Relaxed surfaces of Ag4In3 (I4/mmm)

Miller indices refer to the conventional cell with roughly a = 3.7 Å, c = 21.1 Å. A slab's termination, or an adsorbate's site, needn't be the most stable one. Unless it was free, the lattice is the bulk crystal's, which may come from another functional.

A (110) slab (12 Ag and 9 In atoms), relaxed in RPBE with the first 7 atoms held:
21
Lattice="5.3206 0 0 -2.6603 10.7818 0 0 0 19.7206" pbc="T T F"
In 2.66 0 9.86
Ag 0 1.526 9.86
Ag 2.66 2.988 9.86
In 0 4.466 9.86
In 2.66 6.316 9.86
Ag 0 7.794 9.86
Ag 2.66 9.256 9.86
In 2.662 4.48 7.01
In -0.002 6.302 7.01
In 0 0 7.077
Ag 2.662 1.51 7.24
Ag 0.002 3.011 7.238
Ag 2.658 7.771 7.238
Ag -0.002 9.272 7.24
Ag 2.662 1.51 12.481
Ag 0.002 3.011 12.482
Ag 2.658 7.771 12.482
Ag -0.002 9.272 12.481
In 0 0 12.644
In 2.662 4.48 12.71
In -0.002 6.302 12.71

A (110) slab with OH added as an adsorbate (12 Ag, 1 H, 9 In and 1 O atoms), relaxed in RPBE with the first 14 atoms held:
23
Lattice="5.3206 0 0 -2.6603 10.7818 0 0 0 19.7206" pbc="T T F"
In 0 0 5.827
In 2.662 4.48 5.76
In -0.002 6.302 5.76
Ag 2.662 1.51 5.99
Ag 0.002 3.011 5.988
Ag 2.658 7.771 5.988
Ag -0.002 9.272 5.99
In 2.66 0 8.61
Ag 0 1.526 8.61
Ag 2.66 2.988 8.61
In 0 4.466 8.61
In 2.66 6.316 8.61
Ag 0 7.794 8.61
Ag 2.66 9.256 8.61
Ag 0.812 3.091 11.114
Ag -1.841 7.672 11.109
Ag 3.525 1.776 11.159
Ag 0.873 8.979 11.172
In -2.101 10.772 11.354
In 0.735 6.155 11.535
In 3.393 4.6 11.55
O -0.179 10.766 12.491
H -0.203 10.771 13.464

A (110) slab with OH added as an adsorbate (12 Ag, 1 H, 9 In and 1 O atoms), relaxed in RPBE with the first 14 atoms held:
23
Lattice="5.3206 0 0 -2.6603 10.7818 0 0 0 19.7206" pbc="T T F"
In 0 0 5.827
In 2.662 4.48 5.76
In -0.002 6.302 5.76
Ag 2.662 1.51 5.99
Ag 0.002 3.011 5.988
Ag 2.658 7.771 5.988
Ag -0.002 9.272 5.99
In 2.66 0 8.61
Ag 0 1.526 8.61
Ag 2.66 2.988 8.61
In 0 4.466 8.61
In 2.66 6.316 8.61
Ag 0 7.794 8.61
Ag 2.66 9.256 8.61
Ag 4.497 2.912 11.062
Ag 1.815 7.792 11.088
Ag 1.832 1.526 11.162
Ag -0.801 9.326 11.15
In 1.892 10.755 11.38
In 1.962 4.468 11.593
In -0.804 6.479 11.758
O 0.517 5.271 13.197
H 0.035 4.544 13.631

A (110) slab with OH added as an adsorbate (12 Ag, 1 H, 9 In and 1 O atoms), relaxed in RPBE with the first 14 atoms held:
23
Lattice="5.3206 0 0 -2.6603 10.7818 0 0 0 19.7206" pbc="T T F"
In 0 0 5.827
In 2.662 4.48 5.76
In -0.002 6.302 5.76
Ag 2.662 1.51 5.99
Ag 0.002 3.011 5.988
Ag 2.658 7.771 5.988
Ag -0.002 9.272 5.99
In 2.66 0 8.61
Ag 0 1.526 8.61
Ag 2.66 2.988 8.61
In 0 4.466 8.61
In 2.66 6.316 8.61
Ag 0 7.794 8.61
Ag 2.66 9.256 8.61
Ag 1.865 1.479 11.149
Ag 4.558 2.96 11.084
Ag 1.834 7.828 11.072
Ag -0.803 9.272 11.165
In 1.9 10.776 11.381
In -0.756 6.352 11.629
In 1.989 4.37 11.667
O 0.616 5.312 13.217
H 1.083 5.966 13.769

A (110) slab (12 Ag and 9 In atoms), relaxed in RPBE with the first 14 atoms held:
21
Lattice="5.3206 0 0 -2.6603 10.7818 0 0 0 19.7206" pbc="T T F"
In 0 0 5.827
In 2.662 4.48 5.76
In -0.002 6.302 5.76
Ag 2.662 1.51 5.99
Ag 0.002 3.011 5.988
Ag 2.658 7.771 5.988
Ag -0.002 9.272 5.99
In 2.66 0 8.61
Ag 0 1.526 8.61
Ag 2.66 2.988 8.61
In 0 4.466 8.61
In 2.66 6.316 8.61
Ag 0 7.794 8.61
Ag 2.66 9.256 8.61
Ag 4.512 3.022 11.14
Ag 1.857 7.756 11.148
Ag -0.799 9.258 11.15
Ag 1.868 1.509 11.159
In 4.555 0 11.373
In 1.878 4.494 11.494
In -0.775 6.278 11.513
